Relaxed crystal structures

SrPd (Cmcm), relaxed in PBEsol:
{"group": "Cmcm", "cell": {"a": 4.205, "b": 11.164, "c": 4.451}, "sites": [["Sr", "4c", 0, 0.1397, 0.25], ["Pd", "4c", 0, 0.4293, 0.25]]}

CuAg9 (P4/mmm), relaxed in r2SCAN:
{"group": "P4/mmm", "cell": {"a": 2.885, "c": 20.076}, "sites": [["Cu", "1a", 0, 0, 0], ["Ag", "1d", 0.5, 0.5, 0.5], ["Ag", "2g", 0, 0, 0.1904], ["Ag", "2g", 0, 0, 0.3969], ["Ag", "2h", 0.5, 0.5, 0.0869], ["Ag", "2h", 0.5, 0.5, 0.2936]]}

LaCu (Cmcm), relaxed in r2SCAN:
{"group": "Cmcm", "cell": {"a": 4.05, "b": 10.746, "c": 4.59}, "sites": [["La", "4c", 0, 0.1412, 0.25], ["Cu", "4c", 0, 0.4386, 0.25]]}
